Relaxed surfaces of Sc3Se2Sb (Immm)

Miller indices refer to the conventional cell with roughly a = 4.0 Å, b = 5.6 Å, c = 11.9 Å. A slab's termination, or an adsorbate's site, needn't be the most stable one. Unless it was free, the lattice is the bulk crystal's, which may come from another functional.

A (010) slab with N added as an adsorbate (1 N, 6 Sb, 18 Sc and 12 Se atoms), relaxed in RPBE with the first 24 atoms held:
37
Lattice="8.011 0 0 0 12.035 0 0 0 20.6051" pbc="T T F"
Sb 2.003 6.018 5.933
Sb 6.008 6.018 5.933
Se 2.003 1.967 6.085
Se 6.008 1.967 6.085
Se 2.003 10.068 6.085
Se 6.008 10.068 6.085
Sc 0 0 6.336
Sc 4.005 0 6.336
Sc 0 3.948 6.438
Sc 4.005 3.948 6.438
Sc 0 8.087 6.438
Sc 4.005 8.087 6.438
Sb 0 0 9.053
Sb 4.005 0 9.053
Sc 2.003 2.118 9.053
Sc 6.008 2.118 9.053
Se 0 4.049 9.053
Se 4.005 4.049 9.053
Sc 2.003 6.018 9.053
Sc 6.008 6.018 9.053
Se 0 7.986 9.053
Se 4.005 7.986 9.053
Sc 2.003 9.917 9.053
Sc 6.008 9.917 9.053
Sc 4.217 8.158 11.648
Sc 7.799 8.158 11.648
Sc 0.318 4.036 11.841
Sc 3.687 4.036 11.841
Sc 4.027 11.98 11.765
Sc 7.989 11.98 11.765
Se 2.003 1.727 11.881
Se 6.008 1.964 11.965
Se 2.003 10.036 11.954
Se 6.008 10.129 12.104
Sb 6.008 5.931 12.168
Sb 2.003 6.476 12.178
N 2.003 4.468 12.834

A (010) slab with N added as an adsorbate (1 N, 6 Sb, 18 Sc and 12 Se atoms), relaxed in RPBE with the first 24 atoms held:
37
Lattice="8.011 0 0 0 12.035 0 0 0 20.6051" pbc="T T F"
Sb 2.003 6.018 5.933
Sb 6.008 6.018 5.933
Se 2.003 1.967 6.085
Se 6.008 1.967 6.085
Se 2.003 10.068 6.085
Se 6.008 10.068 6.085
Sc 0 0 6.336
Sc 4.005 0 6.336
Sc 0 3.948 6.438
Sc 4.005 3.948 6.438
Sc 0 8.087 6.438
Sc 4.005 8.087 6.438
Sb 0 0 9.053
Sb 4.005 0 9.053
Sc 2.003 2.118 9.053
Sc 6.008 2.118 9.053
Se 0 4.049 9.053
Se 4.005 4.049 9.053
Sc 2.003 6.018 9.053
Sc 6.008 6.018 9.053
Se 0 7.986 9.053
Se 4.005 7.986 9.053
Sc 2.003 9.917 9.053
Sc 6.008 9.917 9.053
Sc 4.029 3.998 11.672
Sc 7.991 4.029 11.652
Sc 4.029 8.037 11.672
Sc 7.991 8.007 11.652
Se 1.992 2.143 11.839
Se 1.992 9.892 11.839
Se 6.046 2.14 11.898
Se 6.046 9.895 11.898
Sc 4.419 0 12.096
Sb 2.011 6.018 12.186
Sb 6.002 6.018 12.208
Sc 1.691 0 13.439
N 3.471 0 13.769

A (010) slab (6 Sb, 18 Sc and 12 Se atoms), relaxed in RPBE with the first 24 atoms held:
36
Lattice="8.011 0 0 0 12.035 0 0 0 20.6051" pbc="T T F"
Sb 2.003 6.018 5.933
Sb 6.008 6.018 5.933
Se 2.003 1.967 6.085
Se 6.008 1.967 6.085
Se 2.003 10.068 6.085
Se 6.008 10.068 6.085
Sc 0 0 6.336
Sc 4.005 0 6.336
Sc 0 3.948 6.438
Sc 4.005 3.948 6.438
Sc 0 8.087 6.438
Sc 4.005 8.087 6.438
Sb 0 0 9.053
Sb 4.005 0 9.053
Sc 2.003 2.118 9.053
Sc 6.008 2.118 9.053
Se 0 4.049 9.053
Se 4.005 4.049 9.053
Sc 2.003 6.018 9.053
Sc 6.008 6.018 9.053
Se 0 7.986 9.053
Se 4.005 7.986 9.053
Sc 2.003 9.917 9.053
Sc 6.008 9.917 9.053
Sc 0.003 3.951 11.667
Sc 4.003 3.951 11.667
Sc 4.008 8.092 11.666
Sc 8.009 8.092 11.666
Sc 0 0.006 11.77
Sc 4.006 0.006 11.77
Se 2.003 1.964 12.026
Se 6.008 1.978 12.014
Se 2.003 10.071 12.016
Se 6.008 10.079 12.02
Sb 2.003 6.026 12.165
Sb 6.008 6.017 12.174
